Relaxed point defects in CaHg (Pm-3m)

Each is one defect in a periodic cell, named by the atoms that it adds and removes. Nearby atoms may have rearranged, and its site needn't be the most stable one. Unless it was free, the lattice is the bulk crystal's, which may come from another functional.

One interstitial O atom (Ca8Hg8O), relaxed in r2SCAN with the lattice free:
17
Lattice="7.2098 -0.0002 0 7.21 8.2205 -0.0002 7.2098 0 7.2098" pbc="T T T"
Ca 7.364 8.219 0.077
Ca 10.715 8.219 0.077
Hg 5.434 2.07 1.752
Hg 9.039 2.436 1.752
Hg 9.039 5.781 1.752
Hg 12.644 6.146 1.752
O 9.039 8.219 1.752
Ca 10.715 8.219 3.427
Ca 14.574 8.219 3.427
Ca 10.898 4.108 3.611
Ca 14.391 4.108 3.611
Hg 12.644 1.957 5.357
Hg 9.039 2.07 5.357
Hg 16.249 6.146 5.357
Hg 12.644 6.259 5.357
Ca 10.898 4.108 7.104
Ca 14.391 4.108 7.104
